Relaxed structures from a DFT study of the coincidence interface of Al(111) with Ti-terminated TiN(111)

They can include metastable forms and reference structures, such as a clean host or a free molecule. Learned potentials proposed many of the starting structures, and made any amorphous part.

A periodic cell (Al78N36Ti48), relaxed in r2SCAN with the first 37 atoms held:
162
Lattice="9.8873 2.4465 0 -7.0623 7.3394 0 0 0 23.5013" pbc="T T T"
Al 6.525 2.104 1.124
Al -1.913 2.465 1.143
Al 3.79 2.462 1.095
Al 0.879 2.618 1.122
Al -0.424 4.862 1.143
Al 5.38 4.905 1.122
Al -3.244 4.953 1.143
Al 2.732 5.011 1.124
Al -1.953 7.204 1.122
Al -4.951 7.612 1.124
Al 9.144 2.446 1.273
Al 1.126 7.108 1.273
Al 3.923 7.619 1.273
N -2.309 2.472 21.139
N -0.232 4.516 21.139
N -3.04 5.293 21.139
N 0.51 1.651 21.17
N 8.289 2.084 21.189
N 5.453 2.889 21.177
N 2.589 3.69 21.177
N 4.727 5.708 21.17
N -5.85 6.095 21.189
N 1.867 6.548 21.189
N -0.931 7.368 21.17
N -3.736 8.148 21.177
Ti 4.964 1.277 22.339
Ti 2.175 2.038 22.339
Ti -0.648 2.906 22.319
Ti -3.495 3.637 22.319
Ti 4.229 4.073 22.339
Ti -1.439 5.737 22.319
Ti 3.514 6.868 22.317
Ti -6.95 7.361 22.317
Ti 0.68 7.838 22.317
Ti 7.121 3.331 22.354
Ti 1.371 4.914 22.354
Ti -4.186 6.482 22.354
Al -0.465 1.645 3.482
Al 5.184 1.628 3.472
Al 2.369 1.672 3.472
Al -1.86 4.093 3.474
Al 0.994 4.101 3.458
Al 3.815 4.088 3.472
Al 6.607 4.064 3.458
Al -0.437 6.526 3.482
Al 2.429 6.537 3.538
Al -6.121 6.587 3.538
Al -3.294 6.561 3.458
Al 5.209 6.556 3.482
Al 0.936 8.943 3.538
Al 0.96 0.844 5.803
Al -0.442 3.278 5.766
Al 2.385 3.278 5.78
Al 5.198 3.272 5.78
Al 8.015 3.273 5.787
Al -4.684 5.737 5.787
Al -1.863 5.729 5.766
Al 0.975 5.717 5.787
Al 3.803 5.722 5.803
Al 6.611 5.72 5.766
Al -3.276 8.177 5.78
Al -0.457 8.161 5.803
Al 2.377 8.171 5.822
Al -1.86 2.467 8.087
Al 0.963 2.473 8.105
Al 3.79 2.462 8.107
Al 6.604 2.455 8.098
Al 9.433 2.477 8.118
Al -3.27 4.906 8.087
Al -0.452 4.907 8.087
Al 2.389 4.904 8.098
Al 5.212 4.905 8.105
Al -1.869 7.349 8.105
Al 0.956 7.343 8.118
Al -4.687 7.368 8.098
Al 3.805 7.354 8.118
Al 5.185 1.623 10.425
Al -0.472 1.692 10.417
Al 2.365 1.674 10.425
Al 6.617 4.047 10.385
Al -1.86 4.093 10.384
Al 1.004 4.119 10.385
Al 3.819 4.091 10.425
Al -0.475 6.496 10.417
Al 2.419 6.537 10.386
Al 5.254 6.539 10.417
Al -6.116 6.577 10.386
Al -3.314 6.561 10.385
Al 0.942 8.952 10.386
Al 8.157 2.96 12.721
Al -0.297 3.906 12.723
Al 7.083 5.28 12.723
Al -2.48 5.541 12.723
Al -5.026 5.77 12.721
Al 1.175 5.996 12.721
Al 2.377 8.171 12.696
Al 0.812 1.285 12.768
Al 5.349 3.035 12.8
Al 2.514 3.527 12.8
Al 4.259 5.63 12.768
Al -0.764 7.812 12.768
Al -3.557 8.165 12.8
Ti 4.986 1.261 15.042
Ti 2.151 2.027 15.042
Ti -0.721 2.796 15.035
Ti -3.554 3.755 15.035
Ti 4.232 4.099 15.042
Ti -1.306 5.729 15.035
Ti 3.541 6.974 15.014
Ti 0.759 7.762 15.014
Ti 2.832 9.777 15.014
Ti 7.024 3.302 15.061
Ti 1.445 4.844 15.061
Ti -4.163 6.581 15.061
N 6.627 1.651 16.209
N 3.79 2.462 16.216
N 0.946 3.245 16.2
N 8.716 3.656 16.209
N -1.86 4.093 16.169
N 5.889 4.534 16.2
N -4.702 4.939 16.209
N 3.074 5.325 16.209
N 0.293 6.132 16.209
N -2.528 6.948 16.2
N -5.394 7.751 16.209
N 2.377 8.171 16.226
Ti 3.327 0.831 17.428
Ti 0.492 1.638 17.415
Ti 8.261 2.056 17.416
Ti -2.337 2.471 17.415
Ti 5.434 2.877 17.428
Ti 2.608 3.679 17.428
Ti -0.217 4.492 17.415
Ti -3.027 5.317 17.415
Ti 4.724 5.731 17.415
Ti -5.86 6.133 17.416
Ti 1.906 6.538 17.416
Ti -0.91 7.358 17.415
N 0.026 0.012 18.692
N 4.972 1.245 18.69
N 2.144 2.047 18.69
N -0.682 2.867 18.677
N 7.087 3.284 18.685
N -3.512 3.686 18.677
N 4.253 4.095 18.69
N 1.429 4.907 18.685
N -1.387 5.727 18.677
N -4.21 6.535 18.685
N 3.549 6.947 18.692
N 0.731 7.768 18.692
Ti -1.86 4.093 19.943
Ti -1.147 1.236 19.957
Ti 6.62 1.659 19.958
Ti 3.79 2.462 19.96
Ti 0.967 3.273 19.954
Ti 5.903 4.502 19.954
Ti -4.691 4.905 19.957
Ti 3.07 5.315 19.958
Ti 0.258 6.14 19.957
Ti -2.564 6.952 19.954
Ti -5.383 7.752 19.958
Ti 2.377 8.171 19.962

A periodic cell (Al78N36Ti48), relaxed in r2SCAN with the first 37 atoms held:
162
Lattice="9.8873 2.4465 0 -7.0623 7.3394 0 0 0 23.5013" pbc="T T T"
Al 6.525 2.104 1.124
Al -1.913 2.465 1.143
Al 3.789 2.462 1.095
Al 0.879 2.618 1.122
Al -0.424 4.862 1.143
Al 5.379 4.905 1.122
Al -3.245 4.953 1.143
Al 2.732 5.011 1.124
Al -1.953 7.204 1.122
Al -4.951 7.612 1.124
Al 9.144 2.446 1.273
Al 1.126 7.108 1.273
Al 3.923 7.619 1.273
N -2.309 2.472 21.139
N -0.232 4.516 21.139
N -3.041 5.292 21.139
N 0.51 1.651 21.17
N 8.289 2.084 21.189
N 5.453 2.889 21.177
N 2.589 3.69 21.177
N 4.726 5.708 21.17
N -5.85 6.094 21.189
N 1.867 6.548 21.189
N -0.931 7.368 21.17
N -3.736 8.148 21.177
Ti 4.964 1.277 22.339
Ti 2.175 2.038 22.339
Ti -0.648 2.906 22.319
Ti -3.495 3.637 22.319
Ti 4.229 4.073 22.339
Ti -1.439 5.737 22.319
Ti 3.514 6.868 22.317
Ti -6.95 7.361 22.317
Ti 0.68 7.838 22.317
Ti 7.121 3.331 22.354
Ti 1.371 4.913 22.354
Ti -4.187 6.482 22.354
Al 6.571 4.028 3.441
Al -3.327 6.527 3.445
Al -0.5 1.614 3.48
Al 2.336 1.633 3.464
Al 5.15 1.589 3.451
Al 3.782 4.047 3.459
Al -1.891 4.061 3.468
Al 0.962 4.063 3.456
Al -0.465 6.49 3.465
Al 2.404 6.495 3.526
Al 5.179 6.52 3.471
Al -6.152 6.553 3.53
Al 0.904 8.909 3.518
Al 6.562 5.662 5.745
Al 0.911 0.784 5.787
Al -0.494 3.217 5.767
Al 2.329 3.198 5.765
Al 5.14 3.205 5.753
Al 7.955 3.224 5.769
Al 3.749 5.646 5.769
Al -4.723 5.676 5.761
Al -1.904 5.675 5.75
Al 0.92 5.653 5.756
Al -3.324 8.114 5.763
Al -0.518 8.114 5.761
Al 2.32 8.118 5.78
Al -3.305 4.843 8.045
Al 2.308 4.771 8.031
Al 5.137 4.799 8.049
Al 0.855 7.286 8.012
Al 3.732 7.266 8.001
Al -1.936 2.395 8.092
Al 0.886 2.375 8.116
Al 3.715 2.365 8.117
Al 6.525 2.393 8.085
Al 9.347 2.398 8.05
Al -0.509 4.817 8.09
Al -4.731 7.288 8.072
Al -1.933 7.277 8.092
Al 2.183 6.375 10.143
Al 5.211 6.414 10.226
Al -6.193 6.471 10.224
Al 0.835 8.852 10.32
Al -0.613 1.503 10.412
Al 5.102 1.52 10.435
Al -1.938 4.001 10.446
Al 3.719 3.999 10.385
Al 6.508 3.992 10.44
Al -0.529 6.391 10.402
Al -3.357 6.463 10.411
Al 2.237 1.539 10.474
Al 0.881 3.945 10.458
Al 3.598 7.136 12.076
Al 3.514 1.017 12.819
Al 0.495 1.953 12.829
Al -2.188 2.397 12.825
Al 5.612 2.776 12.83
Al 2.605 3.79 12.825
Al -0.444 4.496 12.828
Al -3.135 5.261 12.831
Al 5.108 5.336 12.822
Al 1.368 6.394 12.807
Al -5.645 6.886 12.874
Al -1.043 7.372 12.85
Al 1.354 9.401 12.852
Ti 3.562 6.957 14.893
Ti 2.152 2.048 15.03
Ti 4.268 4.072 15.048
Ti 0.025 0.06 15.08
Ti 4.985 1.256 15.078
Ti -0.681 2.888 15.089
Ti 7.095 3.294 15.056
Ti -3.481 3.689 15.063
Ti 1.423 4.895 15.056
Ti -1.382 5.743 15.062
Ti -4.177 6.569 15.067
Ti 0.72 7.785 15.056
N 1.684 0.431 16.231
N -1.149 1.254 16.235
N 6.626 1.662 16.232
N 3.793 2.466 16.23
N 0.975 3.279 16.227
N -1.854 4.108 16.231
N 5.911 4.508 16.219
N -4.693 4.915 16.17
N 3.089 5.334 16.167
N 0.267 6.145 16.217
N -2.554 6.963 16.235
N 2.394 8.174 16.172
Ti 3.32 0.839 17.438
Ti 0.507 1.654 17.44
Ti 8.271 2.062 17.431
Ti -2.329 2.468 17.438
Ti 5.446 2.883 17.438
Ti 2.617 3.693 17.423
Ti -0.205 4.517 17.437
Ti -3.036 5.323 17.428
Ti 4.723 5.739 17.398
Ti -5.862 6.122 17.403
Ti 1.923 6.553 17.399
Ti -0.909 7.362 17.438
N 0.035 0.014 18.692
N 4.973 1.249 18.7
N 2.15 2.06 18.7
N -0.676 2.875 18.69
N 7.094 3.284 18.696
N -3.515 3.688 18.682
N 4.259 4.102 18.69
N 1.438 4.92 18.685
N -1.39 5.733 18.69
N -4.215 6.538 18.689
N 3.553 6.948 18.681
N 0.738 7.771 18.691
Ti -1.859 4.097 19.949
Ti -1.145 1.237 19.965
Ti 6.623 1.663 19.963
Ti 3.789 2.465 19.963
Ti 0.971 3.277 19.96
Ti 5.903 4.504 19.957
Ti -4.694 4.905 19.956
Ti 3.072 5.32 19.952
Ti 0.261 6.144 19.962
Ti -2.563 6.953 19.96
Ti -5.382 7.752 19.96
Ti 2.38 8.171 19.96

A slab (Al77N36Ti48), relaxed in r2SCAN with the first 37 atoms held:
161
Lattice="9.8873 2.4465 0 -7.0623 7.3394 0 0 0 34.3235" pbc="T T F"
N 0.51 1.651 12.64
N -2.309 2.472 12.609
N 5.453 2.889 12.646
N 2.589 3.69 12.646
N -0.232 4.516 12.609
N -3.04 5.293 12.609
N 4.727 5.708 12.64
N -0.931 7.368 12.64
N -3.736 8.148 12.646
N 8.289 2.084 12.659
N -5.85 6.095 12.659
N 1.867 6.548 12.659
Ti 4.964 1.277 13.809
Ti 2.175 2.038 13.809
Ti -0.648 2.907 13.789
Ti 7.121 3.331 13.824
Ti -3.494 3.637 13.789
Ti 4.229 4.073 13.809
Ti 1.371 4.914 13.824
Ti -1.438 5.737 13.789
Ti -4.186 6.482 13.824
Ti 3.514 6.868 13.787
Ti -6.95 7.361 13.787
Ti 0.68 7.838 13.787
Al 6.525 2.105 16.095
Al -1.913 2.465 16.114
Al 3.79 2.463 16.066
Al 0.879 2.618 16.093
Al -0.424 4.862 16.114
Al 5.38 4.905 16.093
Al -3.244 4.954 16.114
Al 2.732 5.011 16.095
Al -1.952 7.204 16.093
Al -4.951 7.612 16.095
Al 9.144 2.446 16.244
Al 1.126 7.108 16.244
Al 3.923 7.619 16.244
Ti 0.024 0.016 6.535
Ti 4.966 1.241 6.533
Ti 2.143 2.054 6.533
Ti -0.682 2.87 6.534
Ti 7.084 3.278 6.534
Ti -3.509 3.685 6.534
Ti 4.259 4.093 6.533
Ti 1.436 4.908 6.534
Ti -1.389 5.726 6.534
Ti -4.214 6.541 6.534
Ti 3.554 6.947 6.535
Ti 0.729 7.764 6.535
N 1.672 0.422 7.672
N -1.152 1.239 7.67
N 6.615 1.649 7.672
N 3.79 2.463 7.674
N 0.965 3.278 7.671
N -1.86 4.094 7.668
N 5.908 4.501 7.671
N -4.687 4.907 7.67
N 3.081 5.316 7.672
N 0.258 6.134 7.67
N -2.567 6.949 7.671
N 2.377 8.171 7.671
Ti 3.319 0.831 8.891
Ti 0.497 1.647 8.888
Ti 8.265 2.056 8.89
Ti -2.329 2.461 8.886
Ti 5.438 2.87 8.891
Ti 2.612 3.686 8.891
Ti -0.212 4.504 8.886
Ti -3.04 5.316 8.886
Ti 4.729 5.722 8.888
Ti -5.863 6.129 8.89
Ti 1.904 6.542 8.89
Ti -0.92 7.358 8.888
N 0.029 0.013 10.164
N 4.967 1.244 10.165
N 2.145 2.052 10.165
N -0.679 2.87 10.155
N 7.089 3.281 10.161
N -3.511 3.682 10.155
N 4.256 4.092 10.165
N 1.431 4.911 10.161
N -1.392 5.729 10.155
N -4.214 6.535 10.161
N 3.549 6.944 10.164
N 0.729 7.77 10.164
Ti -1.146 1.236 11.428
Ti 6.619 1.659 11.426
Ti 3.79 2.463 11.428
Ti 0.968 3.275 11.423
Ti -1.86 4.094 11.409
Ti 5.904 4.5 11.423
Ti -4.692 4.904 11.428
Ti 3.07 5.315 11.426
Ti 0.257 6.141 11.428
Ti -2.565 6.952 11.423
Ti -5.384 7.753 11.426
Ti 2.377 8.171 11.433
Al -0.468 1.646 18.448
Al 5.185 1.63 18.439
Al 2.371 1.67 18.439
Al -1.86 4.094 18.437
Al 0.993 4.095 18.426
Al 3.812 4.087 18.439
Al 6.602 4.068 18.426
Al -0.437 6.523 18.448
Al -3.289 6.564 18.426
Al 5.211 6.558 18.448
Al 2.428 6.533 18.503
Al -6.117 6.588 18.503
Al 0.933 8.945 18.503
Al -0.446 3.279 20.719
Al 8.013 3.28 20.744
Al -4.677 5.736 20.744
Al -1.862 5.726 20.719
Al 0.971 5.712 20.744
Al 6.614 5.722 20.719
Al 0.964 0.845 20.766
Al 2.383 3.275 20.755
Al 5.196 3.274 20.755
Al 3.801 5.718 20.766
Al -3.273 8.178 20.755
Al -0.459 8.164 20.766
Al 2.377 8.171 20.774
Al -1.86 2.466 23.055
Al 0.96 2.469 23.082
Al 3.79 2.463 23.109
Al 6.606 2.456 23.083
Al 9.433 2.472 23.069
Al -3.27 4.907 23.055
Al -0.451 4.907 23.055
Al 2.387 4.905 23.083
Al 5.21 4.91 23.082
Al -1.863 7.348 23.082
Al 0.96 7.345 23.069
Al -4.687 7.366 23.083
Al 3.801 7.357 23.069
Al 0.989 4.096 25.348
Al 6.605 4.071 25.348
Al 2.451 6.546 25.338
Al -6.139 6.601 25.338
Al -3.287 6.56 25.348
Al 0.933 8.92 25.338
Al -0.517 1.649 25.362
Al 5.186 1.597 25.392
Al 2.342 1.686 25.392
Al -1.86 4.094 25.359
Al 3.841 4.104 25.392
Al -0.415 6.479 25.362
Al 5.238 6.599 25.362
Al -2.096 2.452 27.684
Al 5.43 3.078 27.712
Al 2.436 3.576 27.712
Al -0.32 4.71 27.684
Al -3.164 5.119 27.684
Al -3.56 8.073 27.712
Al 0.733 1.402 27.751
Al 4.399 5.64 27.751
Al -0.826 7.685 27.751
Al 8.394 2.155 27.913
Al 1.753 6.604 27.913
Al 4.046 8.414 27.913

A slab (Al77N36Ti48, net moment 7.3 μB), relaxed in r2SCAN with the first 37 atoms held:
161
Lattice="9.8873 2.4465 0 -7.0623 7.3394 0 0 0 34.3235" pbc="T T F"
N 0.51 1.651 12.64
N -2.309 2.472 12.609
N 5.453 2.889 12.646
N 2.589 3.69 12.646
N -0.232 4.516 12.609
N -3.04 5.293 12.609
N 4.727 5.708 12.64
N -0.93 7.368 12.64
N -3.735 8.148 12.646
N 8.289 2.085 12.659
N -5.85 6.095 12.659
N 1.868 6.548 12.659
Ti 4.965 1.277 13.809
Ti 2.176 2.038 13.809
Ti -0.648 2.907 13.789
Ti 7.121 3.331 13.824
Ti -3.494 3.637 13.789
Ti 4.229 4.073 13.809
Ti 1.372 4.914 13.824
Ti -1.438 5.737 13.789
Ti -4.186 6.482 13.824
Ti 3.514 6.868 13.787
Ti -6.95 7.361 13.787
Ti 0.68 7.838 13.787
Al 6.525 2.105 16.095
Al -1.913 2.465 16.114
Al 3.79 2.463 16.066
Al 0.879 2.618 16.093
Al -0.423 4.862 16.114
Al 5.38 4.905 16.093
Al -3.244 4.954 16.114
Al 2.732 5.011 16.095
Al -1.952 7.204 16.093
Al -4.95 7.612 16.095
Al 9.144 2.447 16.244
Al 1.126 7.108 16.244
Al 3.923 7.62 16.244
Ti 0.025 0.016 6.529
Ti 4.967 1.241 6.527
Ti 2.143 2.054 6.527
Ti -0.682 2.87 6.528
Ti 7.084 3.279 6.529
Ti -3.509 3.685 6.528
Ti 4.259 4.093 6.527
Ti 1.436 4.908 6.529
Ti -1.389 5.726 6.528
Ti -4.213 6.541 6.529
Ti 3.554 6.947 6.529
Ti 0.729 7.765 6.529
N 1.673 0.422 7.672
N -1.152 1.239 7.67
N 6.616 1.65 7.672
N 3.79 2.463 7.674
N 0.966 3.278 7.671
N -1.86 4.094 7.668
N 5.908 4.501 7.671
N -4.687 4.907 7.67
N 3.081 5.316 7.672
N 0.258 6.135 7.67
N -2.567 6.949 7.671
N 2.377 8.171 7.671
Ti 3.319 0.831 8.892
Ti 0.497 1.647 8.889
Ti 8.265 2.056 8.891
Ti -2.329 2.461 8.887
Ti 5.438 2.871 8.892
Ti 2.612 3.686 8.892
Ti -0.212 4.504 8.887
Ti -3.04 5.316 8.887
Ti 4.729 5.722 8.889
Ti -5.863 6.129 8.891
Ti 1.904 6.542 8.891
Ti -0.92 7.359 8.889
N 0.029 0.014 10.161
N 4.968 1.244 10.162
N 2.145 2.052 10.162
N -0.679 2.87 10.151
N 7.09 3.281 10.157
N -3.51 3.682 10.151
N 4.256 4.092 10.162
N 1.431 4.911 10.157
N -1.391 5.729 10.151
N -4.214 6.535 10.157
N 3.549 6.944 10.161
N 0.729 7.77 10.161
Ti -1.146 1.236 11.429
Ti 6.62 1.659 11.427
Ti 3.79 2.463 11.429
Ti 0.968 3.275 11.424
Ti -1.86 4.094 11.411
Ti 5.904 4.5 11.424
Ti -4.693 4.904 11.429
Ti 3.07 5.315 11.427
Ti 0.258 6.142 11.429
Ti -2.565 6.953 11.424
Ti -5.383 7.753 11.427
Ti 2.377 8.171 11.434
Al -0.468 1.646 18.448
Al 5.186 1.631 18.439
Al 2.371 1.67 18.439
Al -1.86 4.094 18.437
Al 0.993 4.095 18.426
Al 3.812 4.087 18.439
Al 6.602 4.068 18.426
Al -0.436 6.523 18.448
Al -3.288 6.564 18.426
Al 5.212 6.559 18.448
Al 2.429 6.533 18.503
Al -6.117 6.588 18.503
Al 0.933 8.946 18.503
Al -0.445 3.279 20.719
Al 8.013 3.28 20.743
Al -4.677 5.736 20.743
Al -1.862 5.726 20.719
Al 0.971 5.712 20.743
Al 6.614 5.722 20.719
Al 0.964 0.845 20.765
Al 2.383 3.275 20.755
Al 5.197 3.274 20.755
Al 3.801 5.718 20.765
Al -3.273 8.178 20.755
Al -0.459 8.164 20.765
Al 2.377 8.171 20.774
Al -1.86 2.466 23.054
Al 0.96 2.469 23.081
Al 3.79 2.463 23.108
Al 6.606 2.456 23.084
Al 9.433 2.472 23.069
Al -3.27 4.908 23.054
Al -0.45 4.908 23.054
Al 2.387 4.905 23.084
Al 5.21 4.91 23.081
Al -1.864 7.348 23.081
Al 0.96 7.346 23.069
Al -4.687 7.366 23.084
Al 3.801 7.357 23.069
Al 0.989 4.097 25.348
Al 6.605 4.071 25.348
Al 2.451 6.546 25.34
Al -6.139 6.601 25.34
Al -3.287 6.56 25.348
Al 0.933 8.92 25.34
Al -0.516 1.65 25.361
Al 5.186 1.597 25.392
Al 2.342 1.686 25.392
Al -1.86 4.094 25.358
Al 3.841 4.105 25.392
Al -0.416 6.48 25.361
Al 5.239 6.598 25.361
Al -2.092 2.45 27.683
Al 5.431 3.077 27.712
Al 2.437 3.577 27.712
Al -0.321 4.715 27.683
Al -3.168 5.116 27.683
Al -3.562 8.074 27.712
Al 0.731 1.404 27.751
Al 4.402 5.641 27.751
Al -0.826 7.683 27.751
Al 8.394 2.153 27.917
Al 1.756 6.605 27.917
Al 4.045 8.416 27.917

A slab (Al77N36Ti48), relaxed in r2SCAN with the first 37 atoms held:
161
Lattice="9.8873 2.4465 0 -7.0623 7.3394 0 0 0 34.159" pbc="T T F"
N -2.309 2.472 14.834
N -0.232 4.516 14.834
N -3.04 5.293 14.834
N 0.51 1.652 14.865
N 8.289 2.085 14.884
N 5.453 2.889 14.871
N 2.589 3.691 14.871
N 4.727 5.708 14.865
N -5.85 6.095 14.884
N 1.868 6.548 14.884
N -0.93 7.368 14.865
N -3.735 8.148 14.871
Ti 4.965 1.277 16.034
Ti 2.176 2.038 16.034
Ti -0.648 2.907 16.014
Ti 7.121 3.332 16.049
Ti -3.494 3.637 16.014
Ti 4.229 4.073 16.034
Ti 1.372 4.914 16.049
Ti -1.438 5.737 16.014
Ti -4.186 6.483 16.049
Ti 3.514 6.868 16.012
Ti -6.95 7.361 16.012
Ti 0.68 7.838 16.012
Al 6.525 2.105 18.32
Al -1.913 2.465 18.339
Al 3.79 2.463 18.291
Al 0.879 2.619 18.318
Al -0.423 4.863 18.339
Al 5.38 4.905 18.318
Al -3.244 4.954 18.339
Al 2.732 5.011 18.32
Al -1.952 7.204 18.318
Al -4.95 7.612 18.32
Al 9.144 2.447 18.469
Al 1.126 7.108 18.469
Al 3.923 7.62 18.469
Al 3.318 0.831 6.485
Al 0.494 1.648 6.485
Al 8.262 2.056 6.485
Al -2.331 2.463 6.486
Al 5.439 2.871 6.485
Al 2.612 3.687 6.485
Al -0.212 4.502 6.486
Al -3.038 5.317 6.486
Al 4.732 5.725 6.485
Al -5.861 6.133 6.485
Al 1.906 6.54 6.485
Al -0.919 7.355 6.485
Ti 0.024 0.016 8.733
Ti 4.967 1.241 8.731
Ti 2.142 2.054 8.731
Ti -0.683 2.87 8.732
Ti 7.085 3.279 8.733
Ti -3.509 3.686 8.732
Ti 4.26 4.094 8.731
Ti 1.435 4.908 8.733
Ti -1.389 5.725 8.732
Ti -4.213 6.541 8.733
Ti 3.554 6.947 8.733
Ti 0.729 7.764 8.733
N 1.672 0.423 9.901
N -1.152 1.239 9.899
N 6.615 1.649 9.901
N 3.79 2.463 9.902
N 0.966 3.278 9.9
N -1.86 4.094 9.899
N 5.908 4.501 9.9
N -4.687 4.908 9.899
N 3.081 5.317 9.901
N 0.258 6.135 9.899
N -2.566 6.949 9.9
N 2.377 8.171 9.899
Ti 3.318 0.832 11.118
Ti 0.497 1.646 11.116
Ti 8.266 2.055 11.117
Ti -2.329 2.461 11.114
Ti 5.438 2.87 11.118
Ti 2.613 3.687 11.118
Ti -0.212 4.505 11.114
Ti -3.04 5.316 11.114
Ti 4.729 5.723 11.116
Ti -5.864 6.13 11.117
Ti 1.905 6.543 11.117
Ti -0.919 7.359 11.116
N 0.029 0.014 12.379
N 4.968 1.244 12.38
N 2.145 2.052 12.38
N -0.679 2.87 12.37
N 7.09 3.282 12.376
N -3.51 3.682 12.37
N 4.256 4.093 12.38
N 1.431 4.911 12.376
N -1.391 5.728 12.37
N -4.213 6.535 12.376
N 3.55 6.944 12.379
N 0.729 7.769 12.379
Ti -1.86 4.094 13.639
Ti -1.145 1.235 13.655
Ti 6.62 1.66 13.652
Ti 3.79 2.463 13.653
Ti 0.969 3.275 13.65
Ti 5.903 4.5 13.65
Ti -4.693 4.904 13.655
Ti 3.07 5.315 13.652
Ti 0.258 6.142 13.655
Ti -2.566 6.953 13.65
Ti -5.383 7.753 13.652
Ti 2.377 8.171 13.658
Al -0.465 1.645 20.686
Al 5.186 1.631 20.674
Al 2.371 1.67 20.674
Al -1.86 4.094 20.677
Al 0.993 4.099 20.662
Al 3.812 4.088 20.674
Al 6.605 4.067 20.662
Al -0.437 6.526 20.686
Al 2.429 6.534 20.74
Al -6.118 6.588 20.74
Al -3.291 6.562 20.662
Al 5.209 6.556 20.686
Al 0.934 8.945 20.74
Al 0.965 0.846 23.028
Al -0.443 3.283 22.995
Al 2.383 3.282 23.019
Al 5.203 3.272 23.019
Al 8.022 3.278 23.011
Al -4.683 5.729 23.011
Al -1.867 5.727 22.995
Al 0.967 5.72 23.011
Al 3.802 5.717 23.028
Al 6.616 5.718 22.995
Al -3.278 8.174 23.019
Al -0.46 8.165 23.028
Al 2.377 8.171 23.034
Al -1.857 2.463 25.306
Al 0.97 2.468 25.314
Al 3.79 2.463 25.319
Al 6.612 2.462 25.316
Al 9.441 2.466 25.314
Al -3.274 4.907 25.306
Al -0.449 4.912 25.306
Al 2.38 4.908 25.316
Al 5.204 4.902 25.314
Al -4.685 7.359 25.316
Al -1.867 7.358 25.314
Al 0.961 7.356 25.314
Al 3.792 7.353 25.314
Al -0.445 1.649 27.64
Al 5.2 1.645 27.646
Al 2.376 1.65 27.646
Al -1.86 4.094 27.64
Al 0.969 4.098 27.641
Al 3.793 4.093 27.646
Al 6.616 4.089 27.641
Al -6.099 6.539 27.638
Al -3.278 6.542 27.641
Al -0.45 6.542 27.64
Al 2.377 6.542 27.638
Al 5.202 6.537 27.64
Al 0.966 8.986 27.638
